Relaxed structures from a DFT study of Hf(OiPr)4 adsorbed on β-Si3N4(0001) with 6.0 NH2 and 6.0 NH per nm²

They can include metastable forms and reference structures, such as a clean host or a free molecule. Learned potentials proposed many of the starting structures, and made any amorphous part.

A slab (C12H73HfN69O4Si45), relaxed in r2SCAN+rVV10 with the first 60 atoms held:
204
Lattice="13.1581 0 0 -6.5791 11.3953 0 0 0 33" pbc="T T F"
H 10.907 0.976 5
H 6.859 1.361 5
H 1.971 1.461 5
H 4.328 4.775 5
H 0.28 5.159 5
H 8.55 5.26 5
H -2.251 8.573 5
H 6.859 8.957 5
H 1.971 9.058 5
H 4.546 1.866 5.36
H -0.657 2.727 5.36
H 9.268 3.005 5.359
H -2.033 5.664 5.36
H 5.922 6.525 5.36
H 2.689 6.803 5.359
H 4.546 9.463 5.36
H -0.657 10.323 5.36
H -3.89 10.602 5.359
N 8.772 0 6.197
Si 10.487 0.212 6.197
Si 7.731 1.379 6.197
Si 1.52 2.207 6.197
N -0.203 2.392 6.197
N 4.609 2.426 6.197
N 8.752 2.779 6.197
N 2.193 3.798 6.197
Si 3.908 4.011 6.197
Si 1.152 5.177 6.197
Si 8.099 6.006 6.197
N -1.97 6.225 6.197
N 6.376 6.191 6.197
N 2.173 6.577 6.197
N -4.386 7.597 6.197
Si -2.672 7.809 6.197
Si 7.731 8.975 6.197
Si 1.52 9.804 6.197
N -0.203 9.989 6.197
N 4.609 10.023 6.197
N -4.406 10.375 6.197
N 4.386 0 7.649
N 10.985 1.02 7.649
N 1.97 1.372 7.649
N 6.782 1.406 7.649
Si 5.059 1.591 7.649
Si -1.152 2.42 7.649
Si 9.251 3.586 7.649
N -2.193 3.799 7.649
N 4.406 4.818 7.649
N 0.203 5.205 7.649
N 8.549 5.171 7.649
Si -1.52 5.389 7.649
Si 5.427 6.218 7.649
Si 2.672 7.384 7.649
N 4.386 7.597 7.649
N -2.173 8.617 7.649
N 1.97 8.969 7.649
N 6.782 9.003 7.649
Si 5.059 9.188 7.649
Si -1.152 10.017 7.649
Si -3.908 11.183 7.649
N 8.773 0 9.127
Si 10.492 0.2 9.1
Si 7.739 1.388 9.101
Si 1.507 2.21 9.099
N -0.22 2.388 9.1
N 4.614 2.414 9.101
N 8.759 2.793 9.096
N 2.191 3.798 9.123
Si 3.91 4.003 9.102
Si 1.158 5.19 9.104
Si 8.084 6.006 9.103
N -1.963 6.208 9.096
N 6.359 6.188 9.096
N 2.18 6.591 9.092
N -4.387 7.596 9.13
Si -2.665 7.794 9.101
Si 7.738 8.986 9.102
Si 1.507 9.805 9.101
N -0.218 9.989 9.094
N 4.618 10.011 9.093
N -4.399 10.39 9.095
N 10.983 1.002 10.556
N 1.958 1.38 10.557
N 6.797 1.407 10.556
Si 5.078 1.587 10.557
Si -1.167 2.403 10.56
Si 9.246 3.605 10.557
N 4.395 4.81 10.552
N 0.219 5.216 10.556
N 8.531 5.177 10.559
Si -1.497 5.384 10.559
Si 5.413 6.206 10.557
Si 2.669 7.399 10.553
N 4.388 7.599 10.644
N -2.172 8.6 10.553
N 1.954 8.975 10.552
N 6.795 9.02 10.555
Si 5.075 9.183 10.553
Si -1.163 10.002 10.553
Si -3.91 11.198 10.555
N 4.388 -0.001 10.654
N -2.192 3.796 10.658
N 4.584 2.479 11.931
N 8.745 2.729 11.94
N 6.42 6.216 11.94
N -2.024 6.252 11.934
N 2.168 6.532 11.927
N -0.156 10.008 11.933
N 4.563 10.048 11.935
N -4.397 10.317 11.939
Si 10.476 0.221 12.018
Si 7.732 1.357 12.012
Si 1.531 2.233 12.005
N -0.163 2.387 11.951
Si 3.896 4.045 12.03
Si 1.142 5.173 12.037
Si 8.114 6.011 12.023
Si -2.684 7.823 12.016
Si 7.717 8.959 12.02
Si 1.538 9.794 12.02
N 2.192 3.8 12.163
N -4.388 7.601 12.184
N 2.19 11.386 12.178
H 9.503 2.682 12.621
H -2.443 5.622 12.618
H 2.894 6.516 12.642
H 6.074 6.881 12.632
H 4.159 9.413 12.622
H -3.633 10.238 12.611
H -0.535 10.626 12.645
H -0.538 2.99 12.678
H 4.701 1.953 12.786
H 1.552 0.387 13.374
N 10.886 1.115 13.433
N 4.31 4.93 13.44
N 8.684 5.184 13.434
N -2.234 8.729 13.42
N 6.714 8.908 13.426
N 2.089 8.97 13.432
H 2.932 1.189 13.524
N 1.924 1.333 13.482
N 6.75 1.329 13.452
N 0.225 5.188 13.466
H 6.051 9.665 13.526
H 8.372 4.235 13.577
H 5.28 5.152 13.606
H -0.568 5.799 13.569
H 1.768 8.028 13.603
H -1.246 8.857 13.584
H 11.848 1.316 13.668
H 6.382 2.222 13.755
H 7.22 0.891 14.234
H 0.279 4.445 14.15
H 10.358 0.854 14.253
H 3.849 4.562 14.266
H 8.623 5.727 14.284
H -2.706 8.441 14.265
H 7.243 8.802 14.281
H 2.105 9.519 14.279
H 11.167 3.296 14.939
O -0.045 2.808 15.283
H 5.37 3.128 15.307
O 3.372 2.81 15.496
H -4.385 8.691 15.723
H 4.974 0.728 15.822
Hf 1.638 1.899 15.794
C -1.313 3.18 15.798
H -0.87 5.302 15.878
O -4.914 11.326 15.901
C 4.648 2.846 16.091
H 11.327 1.116 16.204
H -2.969 9.601 16.275
C -1.224 4.508 16.535
H 6.421 9.472 16.476
C 5.029 1.471 16.622
C -3.955 9.235 16.569
C 11.306 2.084 16.708
H 4.402 4.882 16.764
H -2.204 4.793 16.925
H 6.042 1.468 17.031
H 10.279 2.298 17.014
C -4.851 10.4 16.961
C 4.702 3.915 17.172
C 6.906 9.944 17.335
H 4.339 1.173 17.419
H -0.528 4.419 17.371
H -3.836 8.535 17.4
H 11.928 2.01 17.603
H 5.711 4.008 17.579
H 6.302 10.8 17.641
O 1.556 2.142 17.716
H -4.4 10.891 17.838
H 4.02 3.659 17.985
H 6.929 9.226 18.158
H 1.973 4.492 18.791
C 1.768 2.358 19.085
H 2.834 2.175 19.3
H 0.373 3.98 19.348
C 1.445 3.801 19.449
H 1.182 0.353 19.662
H -0.123 1.547 19.725
C 0.941 1.386 19.914
H 1.731 4.012 20.481
H 1.126 1.535 20.98

A slab (C12H73HfN69O4Si45), relaxed in r2SCAN+rVV10 with the first 60 atoms held:
204
Lattice="13.1581 0 0 -6.5791 11.3953 0 0 0 33" pbc="T T F"
H 10.907 0.976 5
H 6.859 1.361 5
H 1.971 1.461 5
H 4.328 4.775 5
H 0.28 5.159 5
H 8.55 5.26 5
H -2.251 8.573 5
H 6.859 8.957 5
H 1.971 9.058 5
H 4.546 1.866 5.36
H -0.657 2.727 5.36
H 9.268 3.005 5.359
H -2.033 5.664 5.36
H 5.922 6.525 5.36
H 2.689 6.803 5.359
H 4.546 9.463 5.36
H -0.657 10.323 5.36
H -3.89 10.602 5.359
N 8.772 0 6.197
Si 10.487 0.212 6.197
Si 7.731 1.379 6.197
Si 1.52 2.207 6.197
N -0.203 2.392 6.197
N 4.609 2.426 6.197
N 8.752 2.779 6.197
N 2.193 3.798 6.197
Si 3.908 4.011 6.197
Si 1.152 5.177 6.197
Si 8.099 6.006 6.197
N -1.97 6.225 6.197
N 6.376 6.191 6.197
N 2.173 6.577 6.197
N -4.386 7.597 6.197
Si -2.672 7.809 6.197
Si 7.731 8.975 6.197
Si 1.52 9.804 6.197
N -0.203 9.989 6.197
N 4.609 10.023 6.197
N -4.406 10.375 6.197
N 4.386 0 7.649
N 10.985 1.02 7.649
N 1.97 1.372 7.649
N 6.782 1.406 7.649
Si 5.059 1.591 7.649
Si -1.152 2.42 7.649
Si 9.251 3.586 7.649
N -2.193 3.799 7.649
N 4.406 4.818 7.649
N 0.203 5.205 7.649
N 8.549 5.171 7.649
Si -1.52 5.389 7.649
Si 5.427 6.218 7.649
Si 2.672 7.384 7.649
N 4.386 7.597 7.649
N -2.173 8.617 7.649
N 1.97 8.969 7.649
N 6.782 9.003 7.649
Si 5.059 9.188 7.649
Si -1.152 10.017 7.649
Si -3.908 11.183 7.649
N 8.772 0 9.124
Si 10.492 0.2 9.1
Si 7.739 1.388 9.1
Si 1.507 2.209 9.101
N -0.22 2.387 9.101
N 4.612 2.413 9.1
N 8.758 2.792 9.096
N 2.19 3.798 9.122
Si 3.908 4.003 9.1
Si 1.158 5.191 9.105
Si 8.084 6.006 9.102
N -1.963 6.207 9.096
N 6.361 6.19 9.094
N 2.181 6.591 9.092
N -4.386 7.597 9.13
Si -2.665 7.793 9.1
Si 7.739 8.987 9.102
Si 1.507 9.805 9.101
N -0.219 9.988 9.095
N 4.619 10.012 9.094
N -4.399 10.392 9.097
N 4.394 4.814 10.547
N 10.98 1.002 10.556
N 1.959 1.382 10.561
N 6.795 1.404 10.554
Si 5.075 1.586 10.555
Si -1.166 2.4 10.562
Si 9.245 3.603 10.556
N 0.219 5.217 10.558
N 8.531 5.176 10.558
Si -1.497 5.38 10.559
Si 5.412 6.207 10.554
Si 2.671 7.401 10.552
N 4.39 7.602 10.643
N -2.172 8.598 10.554
N 1.955 8.976 10.552
N 6.798 9.022 10.556
Si 5.078 9.186 10.555
Si -1.164 10.001 10.553
Si -3.912 11.2 10.558
N 10.966 3.792 10.658
N -2.193 11.392 10.655
N 4.582 2.479 11.926
N 8.741 2.73 11.939
N -2.029 6.243 11.934
N 6.418 6.213 11.937
N 2.171 6.536 11.926
N -0.157 10.006 11.935
N 4.571 10.053 11.938
Si 10.475 0.222 12.02
Si 7.73 1.355 12.01
Si 1.534 2.239 12.01
N -0.161 2.376 11.952
Si 3.897 4.046 12.022
Si 1.145 5.179 12.039
Si 8.112 6.008 12.021
Si -2.684 7.816 12.013
Si 7.717 8.958 12.023
Si 1.539 9.793 12.021
N -4.401 10.324 11.951
N 2.192 3.806 12.154
N 8.769 7.599 12.184
N 2.188 11.385 12.174
H 9.5 2.679 12.618
H -2.453 5.613 12.614
H 2.893 6.522 12.646
H 6.071 6.881 12.625
H 4.176 9.418 12.63
H -3.621 10.229 12.603
H -0.534 10.628 12.645
H -0.558 2.922 12.711
H 4.738 1.969 12.785
H 1.635 0.413 13.4
N 10.867 1.121 13.434
N 4.314 4.92 13.438
N 8.679 5.181 13.433
N -2.229 8.713 13.424
N 6.713 8.881 13.425
N 2.089 8.972 13.434
N 6.748 1.329 13.451
N 1.942 1.382 13.512
N 0.252 5.228 13.485
H -0.561 5.82 13.541
H 2.957 1.32 13.586
H 8.371 4.23 13.572
H 5.288 5.138 13.586
H 1.769 8.03 13.611
H -1.239 8.853 13.567
H 6.069 9.641 13.592
H 11.817 1.321 13.712
H 6.397 2.222 13.772
H 0.208 4.43 14.107
H 7.213 0.872 14.224
H 10.297 0.895 14.236
H 3.886 4.505 14.261
H 8.613 5.719 14.287
H -2.665 8.367 14.268
H 7.201 8.629 14.272
H 2.113 9.523 14.279
H 11.029 3.361 14.936
H -4.217 9.953 14.885
O -0.197 2.777 15.197
H 5.819 3.714 15.452
O 3.275 2.849 15.611
H 4.193 0.005 15.654
Hf 1.502 1.959 15.828
C -1.428 3.205 15.769
H -0.878 5.304 15.857
C -4.219 10.284 15.935
O 1.532 0.02 16.034
H 5.762 2.033 16.021
H 11.142 1.159 16.185
C 5.571 3.07 16.3
H 3.997 5.369 16.292
H -2.133 9.761 16.267
C -2.788 10.634 16.322
C -1.249 4.519 16.516
H 7.33 8.974 16.536
C 11.174 2.127 16.69
C 4.112 3.245 16.693
H -4.213 8.24 16.661
C -4.784 9.164 16.795
H -2.2 4.845 16.943
H 10.166 2.381 17.025
H 6.229 3.331 17.133
C 3.795 4.673 17.11
H -0.532 4.384 17.329
H -2.764 11.019 17.346
H 2.742 4.756 17.381
H 11.816 2.023 17.568
H 3.92 2.588 17.554
O 1.342 2.427 17.703
H -4.747 9.441 17.851
H 4.401 4.969 17.97
H 1.959 0.24 19.047
C 1.507 2.349 19.093
H 0.257 0.611 19.334
H 2.545 2.635 19.331
H 0.758 4.348 19.431
C 1.28 0.921 19.563
H -0.464 3.076 19.591
C 0.579 3.333 19.79
H 1.44 0.831 20.639
H 0.738 3.315 20.87

A slab (C12H73HfN69O4Si45), relaxed in r2SCAN+rVV10 with the first 60 atoms held:
204
Lattice="13.1581 0 0 -6.5791 11.3953 0 0 0 33" pbc="T T F"
H 10.907 0.976 5
H 6.859 1.361 5
H 1.971 1.461 5
H 4.328 4.775 5
H 0.28 5.159 5
H 8.55 5.26 5
H -2.251 8.573 5
H 6.859 8.957 5
H 1.971 9.058 5
H 4.546 1.866 5.36
H -0.657 2.727 5.36
H 9.268 3.005 5.359
H -2.033 5.664 5.36
H 5.922 6.525 5.36
H 2.689 6.803 5.359
H 4.546 9.463 5.36
H -0.657 10.323 5.36
H -3.89 10.602 5.359
N 8.772 0 6.197
Si 10.487 0.212 6.197
Si 7.731 1.379 6.197
Si 1.52 2.207 6.197
N -0.203 2.392 6.197
N 4.609 2.426 6.197
N 8.752 2.779 6.197
N 2.193 3.798 6.197
Si 3.908 4.011 6.197
Si 1.152 5.177 6.197
Si 8.099 6.006 6.197
N -1.97 6.225 6.197
N 6.376 6.191 6.197
N 2.173 6.577 6.197
N -4.386 7.597 6.197
Si -2.672 7.809 6.197
Si 7.731 8.975 6.197
Si 1.52 9.804 6.197
N -0.203 9.989 6.197
N 4.609 10.023 6.197
N -4.406 10.375 6.197
N 4.386 0 7.649
N 10.985 1.02 7.649
N 1.97 1.372 7.649
N 6.782 1.406 7.649
Si 5.059 1.591 7.649
Si -1.152 2.42 7.649
Si 9.251 3.586 7.649
N -2.193 3.799 7.649
N 4.406 4.818 7.649
N 0.203 5.205 7.649
N 8.549 5.171 7.649
Si -1.52 5.389 7.649
Si 5.427 6.218 7.649
Si 2.672 7.384 7.649
N 4.386 7.597 7.649
N -2.173 8.617 7.649
N 1.97 8.969 7.649
N 6.782 9.003 7.649
Si 5.059 9.188 7.649
Si -1.152 10.017 7.649
Si -3.908 11.183 7.649
N 8.773 -0.001 9.126
Si 10.493 0.2 9.102
Si 7.74 1.388 9.101
Si 1.507 2.21 9.098
N -0.219 2.387 9.099
N 4.614 2.413 9.101
N 8.759 2.792 9.095
N 2.191 3.798 9.116
Si 3.909 4.003 9.1
Si 1.16 5.19 9.099
Si 8.084 6.007 9.102
N -1.966 6.209 9.094
N 6.359 6.192 9.096
N 2.181 6.593 9.096
N -4.387 7.597 9.129
Si -2.666 7.795 9.099
Si 7.737 8.986 9.102
Si 1.508 9.805 9.102
N -0.218 9.988 9.095
N 4.618 10.01 9.097
N -4.399 10.39 9.095
N 4.395 4.814 10.548
N 0.214 5.216 10.545
N 10.983 1.003 10.555
N 1.963 1.38 10.554
N 6.798 1.406 10.556
Si 5.079 1.583 10.555
Si -1.161 2.4 10.565
Si 9.249 3.604 10.555
N 8.534 5.176 10.556
Si -1.502 5.382 10.555
Si 5.413 6.208 10.558
Si 2.666 7.4 10.561
N -2.172 8.598 10.553
N 1.954 8.976 10.556
N 6.796 9.016 10.557
Si 5.076 9.187 10.562
Si -1.162 9.999 10.555
Si -3.911 11.197 10.556
N -2.189 3.793 10.654
N 4.385 7.6 10.657
N -2.191 11.391 10.656
N 4.587 2.475 11.928
N 8.744 2.736 11.94
N 6.418 6.202 11.942
N -2.01 6.25 11.934
N 2.154 6.536 11.945
N -0.155 10.006 11.938
N 4.578 10.062 11.945
N -4.404 10.323 11.942
Si 10.479 0.232 12.024
Si 7.733 1.365 12.013
Si 1.536 2.239 11.998
N -0.159 2.383 11.956
Si 3.899 4.038 12.017
Si 1.132 5.165 12.015
Si 8.114 6.004 12.022
Si -2.683 7.814 12.012
Si 7.721 8.958 12.022
Si 1.542 9.802 12.022
N 2.197 3.809 12.121
N 8.77 7.595 12.178
N 2.191 11.393 12.174
H 9.503 2.692 12.621
H -2.399 5.618 12.632
H 2.901 6.492 12.637
H 6.065 6.855 12.64
H 4.192 9.429 12.644
H -3.64 10.246 12.615
H -0.531 10.637 12.641
H -0.511 3.043 12.65
H 4.737 1.965 12.789
H 2.955 1.12 13.438
N 10.87 1.144 13.435
N 0.147 5.032 13.413
N 8.683 5.185 13.433
N -2.241 8.716 13.421
N 6.734 8.89 13.438
N 2.098 8.986 13.437
H 1.471 0.504 13.503
N 6.757 1.328 13.454
N 1.975 1.392 13.496
N 4.299 4.893 13.452
H 8.385 4.232 13.583
H -0.495 5.774 13.644
H 1.788 8.04 13.603
H -1.253 8.858 13.581
H 6.105 9.659 13.617
H 11.831 1.264 13.726
H 5.265 5.089 13.664
H 6.38 2.201 13.799
H 7.202 0.838 14.218
H 10.295 0.902 14.229
H 0.642 4.66 14.217
H 3.769 4.576 14.257
H 8.641 5.727 14.285
H -2.705 8.409 14.264
H 7.238 8.638 14.277
H 2.117 9.534 14.285
H -1.817 11.052 14.775
H 2.137 5.969 15.405
H 4.79 10.73 15.396
O 2.053 3.939 15.481
O 0.303 0.964 15.728
O 3.769 1.172 15.71
H -3.911 10.124 15.683
C -2.125 11.341 15.791
Hf 1.995 1.997 15.851
H 10.989 1.896 16.075
C 2.099 5.177 16.171
H 6.096 9.863 16.211
H 6.29 0.956 16.297
C -3.048 10.261 16.342
C 5.331 10.631 16.341
H 4.25 5.131 16.405
H -0.051 5.297 16.373
H -2.53 9.304 16.442
C 5.702 0.107 16.647
H -0.259 10.602 16.607
C 12.554 0.556 16.736
C 11.534 1.655 16.991
C 3.358 5.267 17.019
C 0.839 5.364 17.002
H 4.634 10.292 17.111
H -1.116 2.562 17.326
H -3.414 10.557 17.33
H 3.427 6.241 17.508
H 0.839 6.339 17.496
H 5.429 0.295 17.687
H -0.044 0.395 17.668
H 10.817 1.359 17.761
O 1.892 2.127 17.782
H 3.347 4.491 17.787
H 0.779 4.584 17.765
H 4.284 2.337 18.853
C 2.144 2.303 19.147
H 3.634 0.757 19.311
H 2.074 3.38 19.371
C 3.551 1.833 19.485
H 0.093 1.918 19.706
H 1.153 0.503 19.8
C 1.094 1.58 19.977
H 3.789 2.034 20.531
H 1.247 1.764 21.042

A slab (C12H73HfN69O4Si45), relaxed in r2SCAN+rVV10 with the first 60 atoms held:
204
Lattice="13.1581 0 0 -6.5791 11.3953 0 0 0 33" pbc="T T F"
H 10.907 0.976 5
H 6.859 1.361 5
H 1.971 1.461 5
H 4.328 4.775 5
H 0.28 5.159 5
H 8.55 5.26 5
H -2.251 8.573 5
H 6.859 8.957 5
H 1.971 9.058 5
H 4.546 1.866 5.36
H -0.657 2.727 5.36
H 9.268 3.005 5.359
H -2.033 5.664 5.36
H 5.922 6.525 5.36
H 2.689 6.803 5.359
H 4.546 9.463 5.36
H -0.657 10.323 5.36
H -3.89 10.602 5.359
N 8.772 0 6.197
Si 10.487 0.212 6.197
Si 7.731 1.379 6.197
Si 1.52 2.207 6.197
N -0.203 2.392 6.197
N 4.609 2.426 6.197
N 8.752 2.779 6.197
N 2.193 3.798 6.197
Si 3.908 4.011 6.197
Si 1.152 5.177 6.197
Si 8.099 6.006 6.197
N -1.97 6.225 6.197
N 6.376 6.191 6.197
N 2.173 6.577 6.197
N -4.386 7.597 6.197
Si -2.672 7.809 6.197
Si 7.731 8.975 6.197
Si 1.52 9.804 6.197
N -0.203 9.989 6.197
N 4.609 10.023 6.197
N -4.406 10.375 6.197
N 4.386 0 7.649
N 10.985 1.02 7.649
N 1.97 1.372 7.649
N 6.782 1.406 7.649
Si 5.059 1.591 7.649
Si -1.152 2.42 7.649
Si 9.251 3.586 7.649
N -2.193 3.799 7.649
N 4.406 4.818 7.649
N 0.203 5.205 7.649
N 8.549 5.171 7.649
Si -1.52 5.389 7.649
Si 5.427 6.218 7.649
Si 2.672 7.384 7.649
N 4.386 7.597 7.649
N -2.173 8.617 7.649
N 1.97 8.969 7.649
N 6.782 9.003 7.649
Si 5.059 9.188 7.649
Si -1.152 10.017 7.649
Si -3.908 11.183 7.649
N 8.772 0 9.131
Si 10.493 0.2 9.101
Si 7.739 1.391 9.1
Si 1.506 2.208 9.102
N -0.219 2.393 9.094
N 4.617 2.413 9.094
N 8.761 2.792 9.095
N 2.193 3.799 9.129
Si 3.914 3.999 9.103
Si 1.159 5.188 9.102
Si 8.085 6.007 9.102
N -1.961 6.212 9.096
N 6.36 6.19 9.095
N 2.18 6.591 9.095
N -4.386 7.597 9.132
Si -2.665 7.797 9.102
Si 7.738 8.987 9.102
Si 1.505 9.805 9.101
N -0.219 9.989 9.095
N 4.617 10.009 9.096
N -4.399 10.389 9.095
N 4.384 0.001 10.649
N 10.99 1.003 10.554
N 1.949 1.376 10.555
N 6.795 1.42 10.554
Si 5.075 1.587 10.554
Si -1.162 2.409 10.556
Si 9.249 3.604 10.555
N -2.191 3.8 10.649
N 4.412 4.798 10.557
N 0.218 5.218 10.558
N 8.534 5.176 10.556
Si -1.501 5.386 10.559
Si 5.416 6.204 10.558
Si 2.666 7.399 10.557
N -2.168 8.599 10.557
N 1.95 8.973 10.556
N 6.794 9.014 10.557
Si 5.075 9.181 10.557
Si -1.166 10.006 10.555
Si -3.915 11.2 10.556
N 4.385 7.595 10.65
N -0.157 2.418 11.938
N 4.569 2.45 11.939
N 8.755 2.729 11.938
N 6.425 6.216 11.937
N -2.011 6.252 11.943
N 2.175 6.524 11.942
N -0.161 10.021 11.938
N 4.56 10.048 11.938
N -4.404 10.314 11.934
Si 10.476 0.227 12.014
Si 7.725 1.368 12.014
Si 1.538 2.208 12.023
Si 3.903 4.023 12.025
Si 1.148 5.155 12.021
Si 8.118 6.005 12.021
Si -2.68 7.823 12.02
Si 7.723 8.956 12.02
Si 1.534 9.813 12.013
N 8.771 0.004 12.179
N 2.198 3.795 12.177
N -4.384 7.595 12.188
H 4.143 1.814 12.612
H 9.513 2.68 12.618
H -0.493 3.097 12.62
H -2.424 5.619 12.627
H 2.949 6.463 12.604
H 6.076 6.878 12.629
H 4.15 9.416 12.625
H -3.649 10.276 12.618
H -0.501 10.697 12.62
N 10.914 1.133 13.418
N 6.728 1.305 13.428
N 2.087 1.362 13.412
N 4.338 4.92 13.431
N 0.157 5.071 13.435
N 8.679 5.173 13.43
N -2.241 8.726 13.433
N 6.725 8.893 13.433
N 2.089 8.981 13.426
H 11.895 1.338 13.547
H 1.755 8.034 13.539
H 1.801 0.406 13.557
H 6.074 2.066 13.555
H 8.366 4.222 13.562
H 5.318 5.108 13.584
H -0.507 5.816 13.592
H -1.257 8.915 13.569
H 6.064 9.645 13.569
H 10.493 0.803 14.276
H 7.241 1.118 14.278
H 2.261 1.863 14.271
H 3.86 4.651 14.283
H 0.671 4.842 14.276
H 8.61 5.709 14.284
H -2.671 8.383 14.281
H 7.223 8.681 14.287
H 1.984 9.514 14.279
H 2.332 6.524 14.731
H 4.423 0.835 14.848
H -1.047 3.261 15.237
H -0.048 0.907 15.578
H 4.571 6.66 15.741
C 2.435 6.4 15.814
H -4.065 10.986 15.805
C 4.223 0.904 15.924
H 3.674 8.155 16.009
O 3.436 2.058 16.141
H 10.65 2.799 16.119
O 2.529 5.009 16.055
C -1.492 3.184 16.232
H 0.306 6.425 16.174
H -2.54 10.162 16.164
C 3.712 7.092 16.256
H 1.071 8.018 16.27
H 6.053 1.96 16.36
C -3.126 11.063 16.356
H 6.192 0.193 16.458
H 11.656 0.397 16.461
C 1.2 6.958 16.501
C 12.634 0.873 16.562
C 5.541 1.045 16.667
H -1.55 4.187 16.661
C -0.661 2.279 17.125
Hf 2.442 3.392 17.111
H 0.091 0.258 17.221
O 0.619 2.837 17.304
H 3.848 6.982 17.335
H -3.353 11.113 17.425
H 1.291 6.85 17.586
H 5.366 1.094 17.745
H -1.135 2.22 18.116
O 3.199 3.668 18.848
H 4.952 5.587 19.446
H 5.706 3.144 19.585
H 3.333 6.029 20.012
C 3.766 3.917 20.108
C 4.187 5.374 20.196
H 4.603 1.933 20.259
C 4.933 2.97 20.336
H 2.996 3.722 20.867
H 4.594 5.604 21.183
H 5.368 3.122 21.325

The free adsorbate (C12H28HfO4), relaxed in r2SCAN+rVV10:
45
C12H28HfO4
Hf 0.136 0.239 -0.268
C -1.143 2.196 3.04
C 0.191 1.525 2.754
C 0.396 0.277 3.597
O 0.268 1.196 1.39
H -1.204 2.515 4.082
H -1.96 1.497 2.844
H -1.274 3.069 2.399
H 0.999 2.238 2.97
H -0.394 -0.448 3.385
H 0.372 0.516 4.662
H 1.356 -0.186 3.366
C -3.639 0.247 -1.665
C -2.613 1.368 -1.7
C -3.02 2.541 -0.823
O -1.365 0.877 -1.285
H -3.311 -0.589 -2.285
H -4.608 0.593 -2.031
H -3.763 -0.113 -0.641
H -2.506 1.719 -2.736
H -2.258 3.321 -0.852
H -3.133 2.209 0.212
H -3.968 2.968 -1.156
C -1.502 -3.359 -0.728
C -0.225 -3.019 0.025
C 1.007 -3.599 -0.649
O -0.096 -1.624 0.128
H -1.447 -2.968 -1.747
H -2.365 -2.912 -0.235
H -1.649 -4.44 -0.778
H -0.296 -3.422 1.045
H 1.094 -3.207 -1.665
H 1.908 -3.325 -0.098
H 0.949 -4.688 -0.701
C 3.852 -0.592 -1.575
C 3.087 0.721 -1.626
C 3.677 1.762 -0.688
O 1.74 0.493 -1.298
H 3.839 -0.99 -0.558
H 4.892 -0.45 -1.878
H 3.393 -1.326 -2.238
H 3.118 1.11 -2.653
H 3.102 2.687 -0.735
H 4.713 1.983 -0.95
H 3.65 1.393 0.34
